Relaxed structures from a DFT study of SiF2N(CH3)2 adsorbed on Mo/Si-terminated tetragonal MoSi2(110)

They can include metastable forms and reference structures, such as a clean host or a free molecule. Learned potentials proposed many of the starting structures, and made any amorphous part.

A slab (C2F2H6Mo28NSi57), relaxed in rev-vdW-DF2 with the first 42 atoms held:
96
Lattice="12.0174 0 0 -6.0044 10.4182 0 0 0 25" pbc="T T F"
Si 10.746 0.245 6
Mo 8.155 0.744 6
Si 5.564 1.243 6
Si 3.021 1.733 6
Mo 0.43 2.232 6
Si 9.857 2.732 6
Si 7.314 3.222 6
Mo 4.723 3.721 6
Si 2.132 4.22 6
Si -0.411 4.71 6
Mo -3.002 5.209 6
Si 6.424 5.708 6
Si 3.881 6.198 6
Mo 1.29 6.697 6
Si -1.301 7.197 6
Si -3.844 7.686 6
Mo 5.583 8.186 6
Si 2.992 8.685 6
Si 0.449 9.175 6
Mo -2.142 9.674 6
Si -4.733 10.173 6
Mo 0 0 8.274
Si 9.426 0.499 8.274
Si 6.884 0.989 8.274
Mo 4.293 1.488 8.274
Si 1.702 1.988 8.274
Si -0.841 2.477 8.274
Mo 8.585 2.977 8.274
Si 5.994 3.476 8.274
Si 3.451 3.966 8.274
Mo 0.86 4.465 8.274
Si -1.731 4.964 8.274
Si 7.744 5.454 8.274
Mo 5.153 5.953 8.274
Si 2.562 6.452 8.274
Si 0.019 6.942 8.274
Mo -2.572 7.441 8.274
Si 6.854 7.941 8.274
Si 4.312 8.431 8.274
Mo 1.721 8.93 8.274
Si -0.871 9.429 8.274
Si -3.413 9.919 8.274
Mo 8.153 0.723 10.538
Mo 0.434 2.259 10.54
Mo 4.726 3.719 10.515
Mo 9.015 5.205 10.519
Si 3.913 6.195 10.516
Mo 1.288 6.691 10.512
Si -1.332 7.205 10.518
Mo 5.585 8.19 10.513
Mo -2.147 9.68 10.513
Si 10.746 0.25 10.578
Si 5.566 1.24 10.577
Si 3.02 1.738 10.572
Si 9.856 2.725 10.577
Si 7.316 3.21 10.578
Si 2.129 4.224 10.592
Si -0.408 4.712 10.594
Si 6.442 5.703 10.562
Si -3.859 7.693 10.561
Si 2.997 8.679 10.583
Si 0.441 9.17 10.583
Si -4.736 10.184 10.572
Mo 0 0.022 12.725
Mo 4.293 1.494 12.725
Mo 8.583 2.948 12.731
Mo 5.18 5.961 12.695
Si 2.682 6.443 12.667
Si -0.093 6.976 12.668
Mo -2.593 7.455 12.697
Si -0.804 2.497 12.848
Si 5.975 3.483 12.842
Si 3.505 3.963 12.813
Mo 0.883 4.575 12.839
Si -1.784 4.963 12.825
Si 7.787 5.441 12.849
Si 6.817 7.957 12.833
Mo 1.694 8.797 12.797
Si -3.399 9.924 12.83
Si 9.378 0.461 12.867
Si 6.913 0.943 12.865
Si 1.678 2.01 12.85
Si 4.363 8.432 12.859
Si -0.922 9.439 12.851
Si 1.433 7.426 14.982
N 1.073 5.537 15.068
H 3.132 5.003 15.348
H -1.035 5.793 15.367
H 1.948 3.736 15.789
H -0.391 4.183 15.806
C 2.152 4.818 15.808
C -0.186 5.264 15.821
F 2.733 7.5 15.961
F 0.244 7.974 15.952
H 2.198 5.157 16.856
H -0.095 5.599 16.868

A slab (C2F2H6Mo28NSi57), relaxed in rev-vdW-DF2 with the first 42 atoms held:
96
Lattice="12.0174 0 0 -6.0044 10.4182 0 0 0 25" pbc="T T F"
Si 10.746 0.245 6
Mo 8.155 0.744 6
Si 5.564 1.243 6
Si 3.021 1.733 6
Mo 0.43 2.232 6
Si 9.857 2.732 6
Si 7.314 3.222 6
Mo 4.723 3.721 6
Si 2.132 4.22 6
Si -0.411 4.71 6
Mo -3.002 5.209 6
Si 6.424 5.708 6
Si 3.881 6.198 6
Mo 1.29 6.697 6
Si -1.301 7.197 6
Si -3.844 7.686 6
Mo 5.583 8.186 6
Si 2.992 8.685 6
Si 0.449 9.175 6
Mo -2.142 9.674 6
Si -4.733 10.173 6
Mo 0 0 8.274
Si 9.426 0.499 8.274
Si 6.884 0.989 8.274
Mo 4.293 1.488 8.274
Si 1.702 1.988 8.274
Si -0.841 2.477 8.274
Mo 8.585 2.977 8.274
Si 5.994 3.476 8.274
Si 3.451 3.966 8.274
Mo 0.86 4.465 8.274
Si -1.731 4.964 8.274
Si 7.744 5.454 8.274
Mo 5.153 5.953 8.274
Si 2.562 6.452 8.274
Si 0.019 6.942 8.274
Mo -2.572 7.441 8.274
Si 6.854 7.941 8.274
Si 4.312 8.431 8.274
Mo 1.721 8.93 8.274
Si -0.871 9.429 8.274
Si -3.413 9.919 8.274
Mo 8.149 0.748 10.512
Mo 0.431 2.226 10.529
Mo 4.726 3.724 10.515
Mo -2.996 5.207 10.512
Mo 1.291 6.697 10.523
Mo 5.593 8.187 10.52
Mo -2.136 9.672 10.515
Si 10.738 0.233 10.563
Si 5.562 1.246 10.57
Si 3.019 1.734 10.578
Si 9.861 2.728 10.572
Si 7.314 3.224 10.571
Si 2.135 4.221 10.565
Si -0.409 4.708 10.568
Si 6.428 5.707 10.562
Si 3.888 6.212 10.575
Si -1.299 7.195 10.571
Si -3.843 7.686 10.564
Si 2.998 8.685 10.588
Si 0.448 9.176 10.56
Si -4.721 10.17 10.557
Mo 4.291 1.494 12.727
Mo 8.588 2.971 12.726
Mo 0.867 4.467 12.721
Mo 5.164 5.954 12.718
Mo -2.577 7.439 12.721
Mo 1.696 8.94 12.716
Si 9.421 0.478 12.783
Si 6.906 0.996 12.815
Si 5.967 3.476 12.821
Si 3.472 3.962 12.81
Si -1.754 4.962 12.814
Si 7.773 5.447 12.807
Si 2.552 6.474 12.812
Si 0.035 6.94 12.822
Si 6.81 7.947 12.801
Si -0.905 9.435 12.827
Si -3.393 9.915 12.832
Mo 6.005 10.417 12.75
Si 1.659 1.981 12.854
Si -0.81 2.48 12.851
Si 4.282 8.412 13.159
Si 5.766 9.796 15.134
N 4.343 8.527 15.181
H 5.54 6.774 15.324
H 2.9 10.078 15.439
H 2.247 8.403 15.518
H 3.785 6.537 15.664
C 4.645 7.215 15.796
C 3.098 9.057 15.788
F -5.115 8.961 15.954
F 11.259 0.416 16.278
H 4.853 7.331 16.872
H 3.192 9.082 16.885

A slab (C2F2H6Mo28NSi57), relaxed in rev-vdW-DF2 with the first 42 atoms held:
96
Lattice="12.0174 0 0 -6.0044 10.4182 0 0 0 25" pbc="T T F"
Si 10.746 0.245 6
Mo 8.155 0.744 6
Si 5.564 1.243 6
Si 3.021 1.733 6
Mo 0.43 2.232 6
Si 9.857 2.732 6
Si 7.314 3.222 6
Mo 4.723 3.721 6
Si 2.132 4.22 6
Si -0.411 4.71 6
Mo -3.002 5.209 6
Si 6.424 5.708 6
Si 3.881 6.198 6
Mo 1.29 6.697 6
Si -1.301 7.197 6
Si -3.844 7.686 6
Mo 5.583 8.186 6
Si 2.992 8.685 6
Si 0.449 9.175 6
Mo -2.142 9.674 6
Si -4.733 10.173 6
Mo 0 0 8.274
Si 9.426 0.499 8.274
Si 6.884 0.989 8.274
Mo 4.293 1.488 8.274
Si 1.702 1.988 8.274
Si -0.841 2.477 8.274
Mo 8.585 2.977 8.274
Si 5.994 3.476 8.274
Si 3.451 3.966 8.274
Mo 0.86 4.465 8.274
Si -1.731 4.964 8.274
Si 7.744 5.454 8.274
Mo 5.153 5.953 8.274
Si 2.562 6.452 8.274
Si 0.019 6.942 8.274
Mo -2.572 7.441 8.274
Si 6.854 7.941 8.274
Si 4.312 8.431 8.274
Mo 1.721 8.93 8.274
Si -0.871 9.429 8.274
Si -3.413 9.919 8.274
Mo 8.156 0.74 10.515
Mo 0.434 2.238 10.53
Mo 4.731 3.717 10.514
Mo 9.008 5.21 10.512
Mo 1.298 6.692 10.519
Mo 5.587 8.186 10.514
Mo -2.141 9.674 10.521
Si 10.744 0.246 10.57
Si 5.566 1.24 10.567
Si 3.02 1.735 10.582
Si 9.859 2.733 10.571
Si 7.317 3.219 10.568
Si 2.146 4.218 10.556
Si -0.414 4.724 10.565
Si 6.424 5.708 10.57
Si 3.882 6.196 10.563
Si -1.295 7.194 10.588
Si -3.846 7.689 10.561
Si 2.994 8.683 10.564
Si 0.451 9.161 10.572
Si -4.732 10.176 10.569
Mo -0.001 0.004 12.721
Mo 4.302 1.484 12.729
Mo 8.59 2.978 12.725
Mo 0.857 4.472 12.75
Mo 5.143 5.949 12.719
Mo -2.599 7.442 12.718
Mo 1.726 8.928 12.721
Si 9.4 0.503 12.819
Si 6.908 0.998 12.81
Si -0.813 2.476 12.846
Si 5.966 3.484 12.82
Si 3.472 3.958 12.829
Si -1.73 4.978 12.787
Si 7.762 5.44 12.818
Si 2.519 6.464 12.798
Si 6.821 7.938 12.826
Si 4.339 8.427 12.813
Si -0.888 9.407 12.804
Si -3.395 9.928 12.817
Si 1.665 2.006 12.861
Si -0.004 6.969 13.153
Si 0.84 5.134 15.134
N 0.004 6.849 15.176
H 1.781 8.013 15.319
H -1.924 5.97 15.429
H -1.885 7.769 15.501
H 0.248 8.902 15.653
C -1.351 6.839 15.777
C 0.784 7.948 15.789
F 2.198 5.472 15.97
F -0.041 4.367 16.268
H -1.28 6.784 16.875
H 0.928 7.765 16.866

A slab (C2F2H6Mo28NSi57), relaxed in rev-vdW-DF2 with the first 42 atoms held:
96
Lattice="12.0174 0 0 -6.0044 10.4182 0 0 0 25" pbc="T T F"
Si 10.746 0.245 6
Mo 8.155 0.744 6
Si 5.564 1.243 6
Si 3.021 1.733 6
Mo 0.43 2.232 6
Si 9.857 2.732 6
Si 7.314 3.222 6
Mo 4.723 3.721 6
Si 2.132 4.22 6
Si -0.411 4.71 6
Mo -3.002 5.209 6
Si 6.424 5.708 6
Si 3.881 6.198 6
Mo 1.29 6.697 6
Si -1.301 7.197 6
Si -3.844 7.686 6
Mo 5.583 8.186 6
Si 2.992 8.685 6
Si 0.449 9.175 6
Mo -2.142 9.674 6
Si -4.733 10.173 6
Mo 0 0 8.274
Si 9.426 0.499 8.274
Si 6.884 0.989 8.274
Mo 4.293 1.488 8.274
Si 1.702 1.988 8.274
Si -0.841 2.477 8.274
Mo 8.585 2.977 8.274
Si 5.994 3.476 8.274
Si 3.451 3.966 8.274
Mo 0.86 4.465 8.274
Si -1.731 4.964 8.274
Si 7.744 5.454 8.274
Mo 5.153 5.953 8.274
Si 2.562 6.452 8.274
Si 0.019 6.942 8.274
Mo -2.572 7.441 8.274
Si 6.854 7.941 8.274
Si 4.312 8.431 8.274
Mo 1.721 8.93 8.274
Si -0.871 9.429 8.274
Si -3.413 9.919 8.274
Mo 8.154 0.744 10.523
Mo 0.424 2.235 10.512
Mo 4.72 3.717 10.515
Mo -3.003 5.215 10.529
Mo 1.297 6.694 10.512
Mo 5.577 8.187 10.515
Mo -2.151 9.672 10.52
Si 10.744 0.246 10.571
Si 5.557 1.23 10.574
Si 3.018 1.734 10.562
Si 9.854 2.733 10.568
Si 7.311 3.221 10.565
Si 2.131 4.218 10.57
Si -0.415 4.714 10.572
Si 6.427 5.708 10.578
Si 3.884 6.196 10.57
Si -1.293 7.209 10.563
Si -3.856 7.689 10.557
Si 2.994 8.683 10.561
Si 0.443 9.174 10.589
Si -4.733 10.174 10.564
Mo 0.006 0.003 12.722
Mo 4.282 1.488 12.718
Mo 8.578 2.974 12.721
Mo 0.858 4.47 12.725
Mo 5.154 5.947 12.727
Mo 1.745 8.919 12.716
Si 9.41 0.502 12.822
Si 6.893 0.967 12.812
Si 1.673 1.995 12.807
Si -0.817 2.479 12.814
Si 5.974 3.479 12.81
Si 3.478 3.966 12.821
Si 2.539 6.445 12.814
Si 0.024 6.963 12.781
Mo -2.564 7.442 12.751
Si 6.834 7.945 12.832
Si 4.346 8.425 12.828
Si -3.368 9.913 12.802
Si -1.762 4.961 12.85
Si 7.786 5.461 12.854
Si -0.841 9.448 13.16
Si -2.325 8.063 15.135
N -0.897 9.327 15.181
H 3.92 0.668 15.337
H 0.537 7.765 15.43
H 1.203 9.436 15.503
H 5.676 0.893 15.674
C 4.814 0.219 15.805
C 0.349 8.788 15.78
F -3.459 8.902 15.953
F -1.819 7.025 16.282
H 4.609 0.097 16.88
H 0.263 8.764 16.877

A slab (C2F2H6Mo28NSi57), relaxed in rev-vdW-DF2 with the first 42 atoms held:
96
Lattice="12.0174 0 0 -6.0044 10.4182 0 0 0 25" pbc="T T F"
Si 10.746 0.245 6
Mo 8.155 0.744 6
Si 5.564 1.243 6
Si 3.021 1.733 6
Mo 0.43 2.232 6
Si 9.857 2.732 6
Si 7.314 3.222 6
Mo 4.723 3.721 6
Si 2.132 4.22 6
Si -0.411 4.71 6
Mo -3.002 5.209 6
Si 6.424 5.708 6
Si 3.881 6.198 6
Mo 1.29 6.697 6
Si -1.301 7.197 6
Si -3.844 7.686 6
Mo 5.583 8.186 6
Si 2.992 8.685 6
Si 0.449 9.175 6
Mo -2.142 9.674 6
Si -4.733 10.173 6
Mo 0 0 8.274
Si 9.426 0.499 8.274
Si 6.884 0.989 8.274
Mo 4.293 1.488 8.274
Si 1.702 1.988 8.274
Si -0.841 2.477 8.274
Mo 8.585 2.977 8.274
Si 5.994 3.476 8.274
Si 3.451 3.966 8.274
Mo 0.86 4.465 8.274
Si -1.731 4.964 8.274
Si 7.744 5.454 8.274
Mo 5.153 5.953 8.274
Si 2.562 6.452 8.274
Si 0.019 6.942 8.274
Mo -2.572 7.441 8.274
Si 6.854 7.941 8.274
Si 4.312 8.431 8.274
Mo 1.721 8.93 8.274
Si -0.871 9.429 8.274
Si -3.413 9.919 8.274
Mo 8.153 0.744 10.508
Mo 0.428 2.234 10.509
Mo 4.725 3.726 10.505
Mo -2.999 5.226 10.536
Mo 1.295 6.692 10.505
Mo 5.579 8.181 10.505
Si 0.464 9.17 10.55
Si 10.733 0.249 10.558
Si 5.568 1.251 10.584
Si 3.02 1.74 10.582
Si 9.856 2.732 10.565
Si 7.312 3.221 10.564
Si 2.134 4.217 10.562
Si -0.412 4.707 10.57
Si 6.426 5.703 10.572
Si 3.879 6.193 10.564
Si -1.295 7.191 10.588
Si -3.85 7.684 10.59
Si 3.003 8.68 10.558
Mo -2.146 9.656 10.583
Si -4.75 10.174 10.552
Mo 11.988 0.003 12.702
Mo 4.296 1.503 12.742
Mo 8.584 2.976 12.712
Mo 0.865 4.46 12.718
Mo 5.145 5.942 12.715
Mo 1.747 8.916 12.699
Si 9.399 0.497 12.816
Si 6.931 0.987 12.844
Si 1.658 1.997 12.838
Si -0.831 2.476 12.812
Si 5.974 3.474 12.812
Si 3.466 3.948 12.81
Si -1.753 4.959 12.839
Si 7.77 5.439 12.844
Si 2.556 6.445 12.813
Si 0.087 6.923 12.8
Mo -2.572 7.438 12.834
Si 6.78 7.938 12.803
Si 4.328 8.43 12.821
Si -0.79 9.443 12.797
Si -3.483 9.965 12.798
Si -2.164 9.508 14.854
N -2.519 7.744 15.154
H -0.464 7.222 15.421
H -4.616 8.056 15.422
H -1.635 5.917 15.772
H 7.978 6.4 15.773
F -0.843 9.766 15.782
F -3.278 10.26 15.784
C -1.446 6.999 15.857
C -3.795 7.471 15.858
H -1.421 7.281 16.924
H -3.708 7.74 16.924
